Relaxed surfaces of Fe2SiGeZrSc (Pmma)

Miller indices refer to the conventional cell with roughly a = 5.3 Å, b = 5.3 Å, c = 6.9 Å. A slab's termination, or an adsorbate's site, needn't be the most stable one. Unless it was free, the lattice is the bulk crystal's, which may come from another functional.

A (001) slab (8 Fe, 4 Ge, 4 Sc, 4 Si and 4 Zr atoms, net moment 20.1 μB), relaxed in r2SCAN:
24
Lattice="5.2958 0 0 0 5.3139 0 0 0 26.6295" pbc="T T F"
Zr 1.324 0 7.722
Sc 3.972 2.657 7.689
Ge 1.324 2.657 8.137
Si 3.972 0 8.24
Fe 0.025 1.305 9.877
Fe 2.623 1.305 9.877
Fe 0.025 4.009 9.877
Fe 2.623 4.009 9.877
Ge 3.972 2.657 11.53
Si 1.324 0 11.567
Sc 1.324 2.657 12.24
Zr 3.972 0 12.276
Zr 1.324 0 14.354
Sc 3.972 2.657 14.39
Si 3.972 0 15.063
Ge 1.324 2.657 15.099
Fe 2.673 1.305 16.752
Fe 5.271 1.305 16.752
Fe 2.673 4.009 16.752
Fe 5.271 4.009 16.752
Si 1.324 0 18.39
Ge 3.972 2.657 18.492
Zr 3.972 0 18.908
Sc 1.324 2.657 18.941
